Relaxed structures from a DFT study of Si(OEt)4 adsorbed on Si(100)-(2×1), with one Cl on each dimer atom

They can include metastable forms and reference structures, such as a clean host or a free molecule. Learned potentials proposed many of the starting structures, and made any amorphous part.

A slab (C8Cl8H36O4Si57), relaxed in r2SCAN+rVV10 with the first 32 atoms held:
113
Lattice="10.8715 0 0 0 10.8715 0 0 0 35" pbc="T T F"
H 0.805 0.805 5.004
H 6.24 0.804 5
H 1.913 1.913 5.004
H 7.35 1.914 5
H 3.523 3.523 5.004
H 8.958 3.522 5
H 4.63 4.63 5.004
H 10.068 4.632 5
H 0.804 6.24 5
H 6.241 6.241 5.004
H 7.348 7.348 5.004
H 1.914 7.35 5
H 3.522 8.958 5
H 8.959 8.959 5.004
H 4.632 10.068 5
H 10.066 10.066 5.004
Si 0 0 5.927
Si 5.436 0 5.927
Si 2.718 2.718 5.927
Si 8.154 2.718 5.927
Si 0 5.436 5.927
Si 5.436 5.436 5.927
Si 2.718 8.154 5.927
Si 8.154 8.154 5.927
Si 4.077 1.359 7.286
Si 9.513 1.359 7.286
Si 1.359 4.077 7.286
Si 6.795 4.077 7.286
Si 4.077 6.795 7.286
Si 9.513 6.795 7.286
Si 1.359 9.513 7.286
Si 6.795 9.513 7.286
Si 8.132 0.022 8.643
Si 5.457 2.697 8.644
Si 10.851 2.739 8.642
Si 8.175 5.414 8.642
Si 2.696 5.458 8.643
Si 0.022 8.132 8.643
Si 5.414 8.176 8.642
Si 2.74 10.849 8.642
Si 1.36 1.359 9.921
Si 4.077 4.079 9.924
Si 6.794 6.795 9.92
Si 9.513 9.512 9.923
Si 6.795 1.359 10.077
Si 9.513 4.077 10.075
Si 1.36 6.795 10.078
Si 4.077 9.512 10.076
Si 0.002 -0.001 11.243
Si 2.719 2.718 11.244
Si 5.435 5.44 11.246
Si 8.152 8.152 11.242
Si 5.436 -0.001 11.472
Si 8.154 2.719 11.472
Si -0.001 5.435 11.473
Si 2.719 8.153 11.475
Si 9.579 1.295 12.722
Si 4.011 1.422 12.723
Si 1.422 4.01 12.724
Si 6.732 4.146 12.723
Si 4.144 6.733 12.732
Si 9.444 6.857 12.723
Si 6.857 9.443 12.723
Si 1.296 9.579 12.725
Si 2.218 0.502 13.94
Si 0.505 2.211 13.937
Si 4.934 3.222 13.929
Si 3.222 4.928 13.931
Si 7.648 5.941 13.943
Si 10.368 8.654 13.929
Si 8.659 10.364 13.925
Si 5.938 7.656 13.952
Cl 2.703 0.033 15.878
Cl 0.007 2.701 15.877
Cl 5.431 2.747 15.871
Cl 2.734 5.395 15.878
Cl 8.149 5.436 15.876
Cl 5.445 8.17 15.883
Cl 10.851 8.155 15.869
Cl 8.166 10.854 15.864
H 2.818 8.034 17.158
H 5.327 0.569 17.748
H 2.583 2.687 17.721
H 7.531 1.715 18.07
C 2.635 8.26 18.211
H 1.748 8.901 18.258
H 6.535 10.307 18.358
C 5.965 0.336 18.609
H 1.58 6.426 18.589
O 3.779 8.973 18.689
C 2.785 2.75 18.791
C 6.887 1.492 18.923
H 3.866 2.723 18.939
O 2.549 0.353 18.991
H 3.314 6.356 18.953
C 2.424 6.986 19
H 6.313 2.388 19.162
H 2.411 3.709 19.158
H 1.031 1.648 19.392
C 2.116 1.605 19.522
Si 3.678 10.271 19.664
O 5.16 0.06 19.757
H 7.517 1.251 19.78
H 2.211 7.211 20.046
H 2.323 1.65 20.597
H 5.278 8.166 21.113
O 3.219 9.967 21.191
H 3.896 7.459 21.962
C 4.688 8.205 22.031
C 4.109 9.587 22.243
H 4.909 10.329 22.322
H 5.34 7.94 22.866
H 3.522 9.62 23.164

A slab (C8Cl8H36O4Si57), relaxed in r2SCAN+rVV10 with the first 32 atoms held:
113
Lattice="10.8715 0 0 0 10.8715 0 0 0 35" pbc="T T F"
H 0.805 0.805 5.004
H 6.24 0.804 5
H 1.913 1.913 5.004
H 7.35 1.914 5
H 3.523 3.523 5.004
H 8.958 3.522 5
H 4.63 4.63 5.004
H 10.068 4.632 5
H 0.804 6.24 5
H 6.241 6.241 5.004
H 7.348 7.348 5.004
H 1.914 7.35 5
H 3.522 8.958 5
H 8.959 8.959 5.004
H 4.632 10.068 5
H 10.066 10.066 5.004
Si 0 0 5.927
Si 5.436 0 5.927
Si 2.718 2.718 5.927
Si 8.154 2.718 5.927
Si 0 5.436 5.927
Si 5.436 5.436 5.927
Si 2.718 8.154 5.927
Si 8.154 8.154 5.927
Si 4.077 1.359 7.286
Si 9.513 1.359 7.286
Si 1.359 4.077 7.286
Si 6.795 4.077 7.286
Si 4.077 6.795 7.286
Si 9.513 6.795 7.286
Si 1.359 9.513 7.286
Si 6.795 9.513 7.286
Si 8.133 0.022 8.643
Si 5.458 2.697 8.643
Si 10.85 2.74 8.642
Si 8.176 5.414 8.642
Si 2.696 5.458 8.643
Si 0.022 8.132 8.643
Si 5.414 8.176 8.642
Si 2.74 10.85 8.642
Si 1.36 1.359 9.92
Si 4.078 4.078 9.923
Si 6.795 6.795 9.921
Si 9.513 9.513 9.923
Si 6.797 1.361 10.078
Si 9.513 4.077 10.076
Si 1.359 6.795 10.078
Si 4.078 9.513 10.076
Si 0.002 0.001 11.244
Si 2.718 2.718 11.241
Si 5.437 5.438 11.245
Si 8.153 8.153 11.244
Si 5.437 0.001 11.472
Si 8.156 2.721 11.477
Si 10.869 5.434 11.474
Si 2.719 8.154 11.472
Si 9.583 1.296 12.727
Si 4.011 1.424 12.72
Si 1.424 4.01 12.722
Si 6.731 4.147 12.728
Si 4.144 6.734 12.726
Si 9.443 6.857 12.726
Si 6.861 9.448 12.723
Si 1.298 9.581 12.723
Si 2.224 0.498 13.944
Si 0.513 2.211 13.941
Si 4.93 3.222 13.93
Si 3.222 4.932 13.93
Si 7.643 5.946 13.947
Si 5.934 7.662 13.946
Si 10.371 8.654 13.929
Si 8.664 10.366 13.929
Cl 0.019 2.727 15.875
Cl 5.408 2.73 15.871
Cl 2.733 5.413 15.873
Cl 8.132 5.447 15.884
Cl 10.856 8.149 15.867
Cl 5.416 8.197 15.863
Cl 2.747 10.839 15.86
Cl 8.184 10.857 15.873
H 5.763 0.317 17.496
H 2.424 7.787 17.582
H 0.633 10.162 18.038
H 10.468 0.719 18.058
H 4.569 6.736 18.311
H 1.986 1.354 18.457
H 7.771 1.397 18.496
O 3.55 9.227 18.47
C 5.863 0.403 18.583
H 6.383 2.491 18.626
C 2.837 7.991 18.575
C 0.245 0.09 18.671
C 6.791 1.535 18.958
C 3.748 6.867 19.018
H 6.256 10.319 18.951
O 4.567 0.653 19.134
H 3.191 5.928 19.07
C 1.379 0.907 19.252
H 1.994 8.102 19.268
H 10.519 10.516 19.468
Si 3.619 10.32 19.674
H 0.991 1.722 19.869
H 6.923 1.579 20.04
H 4.163 7.081 20.003
O 2.194 0.094 20.1
O 4.188 9.549 20.986
H 4.938 1.156 21.896
C 4.138 10.066 22.317
H 6.159 10.81 22.298
C 5.155 0.296 22.532
H 3.127 10.427 22.528
H 4.341 9.223 22.98
H 5.14 0.626 23.572

A slab (C8Cl8H36O4Si57), relaxed in r2SCAN+rVV10 with the first 32 atoms held:
113
Lattice="10.8715 0 0 0 10.8715 0 0 0 35" pbc="T T F"
H 0.805 0.805 5.004
H 6.24 0.804 5
H 1.913 1.913 5.004
H 7.35 1.914 5
H 3.523 3.523 5.004
H 8.958 3.522 5
H 4.63 4.63 5.004
H 10.068 4.632 5
H 0.804 6.24 5
H 6.241 6.241 5.004
H 7.348 7.348 5.004
H 1.914 7.35 5
H 3.522 8.958 5
H 8.959 8.959 5.004
H 4.632 10.068 5
H 10.066 10.066 5.004
Si 0 0 5.927
Si 5.436 0 5.927
Si 2.718 2.718 5.927
Si 8.154 2.718 5.927
Si 0 5.436 5.927
Si 5.436 5.436 5.927
Si 2.718 8.154 5.927
Si 8.154 8.154 5.927
Si 4.077 1.359 7.286
Si 9.513 1.359 7.286
Si 1.359 4.077 7.286
Si 6.795 4.077 7.286
Si 4.077 6.795 7.286
Si 9.513 6.795 7.286
Si 1.359 9.513 7.286
Si 6.795 9.513 7.286
Si 8.132 0.022 8.643
Si 5.458 2.696 8.642
Si 10.85 2.74 8.643
Si 8.175 5.415 8.643
Si 2.696 5.458 8.642
Si 0.022 8.133 8.643
Si 5.415 8.175 8.644
Si 2.741 10.85 8.642
Si 1.361 1.359 9.921
Si 4.078 4.077 9.92
Si 6.797 6.796 9.925
Si 9.512 9.512 9.923
Si 6.795 1.359 10.077
Si 9.513 4.079 10.077
Si 1.359 6.796 10.077
Si 4.078 9.513 10.077
Si 0.002 0.001 11.24
Si 2.721 2.718 11.242
Si 5.436 5.435 11.243
Si 8.155 8.154 11.249
Si 5.437 0 11.475
Si 8.154 2.719 11.471
Si 0 5.439 11.474
Si 2.718 8.155 11.473
Si 9.579 1.294 12.718
Si 4.013 1.426 12.726
Si 1.428 4.014 12.72
Si 6.729 4.142 12.724
Si 4.143 6.729 12.723
Si 9.452 6.864 12.732
Si 6.862 9.45 12.729
Si 1.292 9.578 12.722
Si 2.212 0.505 13.931
Si 0.502 2.22 13.929
Si 4.934 3.222 13.942
Si 3.223 4.933 13.939
Si 7.651 5.939 13.935
Si 5.939 7.65 13.936
Si 10.368 8.665 13.945
Si 8.658 10.376 13.94
Cl 8.181 0.015 15.87
Cl 5.433 2.725 15.88
Cl 10.866 2.746 15.855
Cl 2.723 5.431 15.873
Cl 8.143 5.423 15.87
Cl 5.424 8.137 15.871
Cl 10.862 8.198 15.888
Cl 2.713 10.862 15.863
H 8.247 8.128 17.297
H 8.131 2.755 17.532
H 10.761 0.611 17.826
H 2.112 1.691 18.214
C 8.024 8.332 18.348
H 7.113 8.938 18.375
C 8.204 2.867 18.615
H 1.011 10.349 18.585
C 0.462 0.413 18.74
H 7.024 6.46 18.667
O 7.89 0.485 18.896
H 9.259 2.83 18.897
H 7.809 3.848 18.888
O 9.125 9.076 18.875
C 1.408 1.553 19.036
H 6.367 1.825 19.052
H 8.75 6.44 19.073
C 7.838 7.04 19.109
H 0.856 2.485 19.175
C 7.428 1.77 19.313
Si 8.969 10.456 19.716
O 10.447 0.246 19.849
H 1.971 1.352 19.949
H 7.595 7.237 20.154
H 7.507 1.863 20.401
O 8.405 10.297 21.23
H 10.204 8.261 21.49
H 8.726 7.865 22.378
C 9.608 8.506 22.372
C 9.207 9.967 22.366
H 10.093 10.608 22.381
H 8.603 10.202 23.246
H 10.202 8.283 23.26

A slab (C8Cl8H36O4Si57), relaxed in r2SCAN+rVV10 with the first 32 atoms held:
113
Lattice="10.8715 0 0 0 10.8715 0 0 0 35" pbc="T T F"
H 0.805 0.805 5.004
H 6.24 0.804 5
H 1.913 1.913 5.004
H 7.35 1.914 5
H 3.523 3.523 5.004
H 8.958 3.522 5
H 4.63 4.63 5.004
H 10.068 4.632 5
H 0.804 6.24 5
H 6.241 6.241 5.004
H 7.348 7.348 5.004
H 1.914 7.35 5
H 3.522 8.958 5
H 8.959 8.959 5.004
H 4.632 10.068 5
H 10.066 10.066 5.004
Si 0 0 5.927
Si 5.436 0 5.927
Si 2.718 2.718 5.927
Si 8.154 2.718 5.927
Si 0 5.436 5.927
Si 5.436 5.436 5.927
Si 2.718 8.154 5.927
Si 8.154 8.154 5.927
Si 4.077 1.359 7.286
Si 9.513 1.359 7.286
Si 1.359 4.077 7.286
Si 6.795 4.077 7.286
Si 4.077 6.795 7.286
Si 9.513 6.795 7.286
Si 1.359 9.513 7.286
Si 6.795 9.513 7.286
Si 8.133 0.022 8.643
Si 5.458 2.696 8.644
Si 10.85 2.739 8.642
Si 8.176 5.414 8.643
Si 2.696 5.458 8.642
Si 0.021 8.133 8.644
Si 5.414 8.175 8.642
Si 2.74 10.849 8.642
Si 1.358 1.357 9.921
Si 4.077 4.078 9.922
Si 6.795 6.795 9.922
Si 9.511 9.514 9.924
Si 6.797 1.359 10.078
Si 9.513 4.076 10.076
Si 1.36 6.794 10.077
Si 4.078 9.512 10.077
Si 0 0.001 11.247
Si 2.716 2.718 11.24
Si 5.436 5.437 11.244
Si 8.15 8.155 11.246
Si 8.156 2.718 11.476
Si 0.001 5.434 11.473
Si 2.721 8.152 11.473
Si 5.438 10.87 11.473
Si 9.581 1.295 12.731
Si 4.014 1.427 12.716
Si 1.427 4.01 12.724
Si 6.731 4.143 12.724
Si 4.145 6.729 12.726
Si 9.446 6.86 12.72
Si 6.858 9.446 12.732
Si 1.295 9.576 12.723
Si 2.222 0.502 13.929
Si 0.511 2.213 13.943
Si 4.932 3.222 13.932
Si 3.22 4.934 13.939
Si 7.651 5.941 13.935
Si 5.936 7.65 13.95
Si 10.366 8.656 13.932
Si 8.658 10.368 13.94
Cl 0.027 2.699 15.888
Cl 5.441 2.703 15.861
Cl 2.714 5.406 15.87
Cl 8.17 5.443 15.867
Cl 5.431 8.122 15.888
Cl 10.849 8.153 15.871
Cl 2.746 10.864 15.856
Cl 8.173 10.852 15.883
H 5.472 5.534 17.293
H 10.841 5.413 17.516
H 2.127 8.109 17.791
H 1.015 10.322 18.161
H 4.679 4.445 18.427
C 5.28 5.357 18.354
H 3.249 9.258 18.525
C 10.73 5.503 18.598
H 7.159 4.377 18.696
C 2.323 8.697 18.697
O 4.539 6.478 18.842
H 9.762 5.083 18.883
O 2.247 5.273 18.876
H 10.733 6.563 18.858
H 7.178 6.12 19.023
C 1.172 9.631 18.991
H 0.961 3.708 19.062
C 6.582 5.209 19.108
H 0.25 9.067 19.146
C 0.981 4.774 19.305
Si 3.16 6.343 19.691
O 2.515 7.829 19.815
H 1.376 10.208 19.893
H 6.397 5.011 20.165
H 0.889 4.868 20.393
O 3.317 5.784 21.207
H 5.31 7.626 21.471
C 3.629 6.59 22.345
H 5.741 6.154 22.353
C 5.08 7.022 22.351
H 2.97 7.463 22.36
H 3.406 5.98 23.223
H 5.291 7.618 23.241

The free adsorbate (C8H20O4Si), relaxed in r2SCAN+rVV10:
33
C8H20O4Si
Si -0.216 -0.055 -0.107
C 0.747 -2.046 2.423
C 0.268 -0.612 2.5
O -0.639 -0.3 1.442
H 1.3 -2.222 1.498
H -0.098 -2.735 2.452
H 1.406 -2.269 3.265
H 1.115 0.08 2.467
H -0.276 -0.438 3.431
C 3.188 1.826 -0.835
C 1.942 1.075 -1.238
O 1.204 0.738 -0.063
H 3.772 2.094 -1.718
H 2.928 2.741 -0.301
H 3.809 1.211 -0.182
H 1.317 1.691 -1.896
H 2.196 0.158 -1.78
C -1.684 -3.068 -0.546
C -1.019 -2.182 -1.578
O 0.018 -1.388 -1.003
H -0.948 -3.717 -0.068
H -2.166 -2.469 0.228
H -2.442 -3.695 -1.019
H -0.547 -2.786 -2.356
H -1.754 -1.528 -2.057
C -1.293 3.155 -0.462
C -2.089 1.887 -0.239
O -1.436 0.754 -0.813
H -1.132 3.321 -1.529
H -1.83 4.016 -0.057
H -0.321 3.094 0.03
H -2.251 1.713 0.83
H -3.067 1.957 -0.719
